Crystal record: BaLaZrTiN5 (I4/mmm)

BaLaZrTiN5 was built from BaLaTi2O5 (P4/mmm; itself a constructed crystal) by replacing O by N, then replacing 50% of the Ti by Zr in an ordered pattern.

Structure relaxed by r2SCAN in the program VASP. Relaxed separately: PBEsol (VASP) and the machine-learned potential PET-MAD-S 1.6.

Computing times, on virtual CPUs of a shared Intel Xeon server
Method | k-points | One run
r2SCAN (VASP) | 5×5×5 | 3 min on 16 CPUs
PBEsol (VASP) | 5×5×5 | 2.3 min on 12 CPUs
r2SCAN+rVV10 (VASP) | 5×5×5 | 11 min on 4 CPUs
TASK (VASP) | 5×5×5 | 34 min on 4 CPUs
PET-MAD-S 1.6 | n/a | under 1 s on 1 CPU
One run is the wall time to compute the 18-atom cell from scratch, at fixed geometry with those k-points, plus any analysis of its bands, orbitals and charges, which differs between methods.

The density of states is a broadened average over interpolated bands, and can be 20% or more from the value at the Fermi level itself.

The crystal is tetragonal (I4/mmm). Its primitive cell in POSCAR format:
BaLaZrTiN5
1.0
0 -4.0714 4.0714
0 -4.0714 -4.0714
8.2921 4.0714 0
N Zr Ti Ba La
10 2 2 2 2
Direct
0.9946 0.4946 0.9892
0.5054 0.0054 0.0108
0.408 0.908 0.3011
0.893 0.393 0.3011
0.607 0.107 0.6989
0.092 0.592 0.6989
0.893 0.908 0.3011
0.408 0.393 0.3011
0.092 0.107 0.6989
0.607 0.592 0.6989
0.118 0.618 0.236
0.382 0.882 0.764
0.6205 0.1205 0.2411
0.8795 0.3795 0.7589
0 0 0
0.5 0.5 0
0.25 0.25 0.5
0.75 0.75 0.5

Formation energy (eV/atom): r2SCAN gives −1.351, PBEsol gives −1.250, PET-MAD-S 1.6 gives −1.374
Volume per atom (Å³): r2SCAN gives 15.27, PBEsol gives 14.87, PET-MAD-S 1.6 gives 15.21
Bulk modulus (GPa): PET-MAD-S 1.6 gives 141
Density of states within 0.4 eV of E_F (states/eV per atom): r2SCAN gives 0.53, PBEsol gives 0.54

It has no band gap in r2SCAN, and the states at the Fermi level are mainly N p.

At 0 K, PET-MAD-S 1.6 finds no imaginary vibration in a supercell of 72 atoms.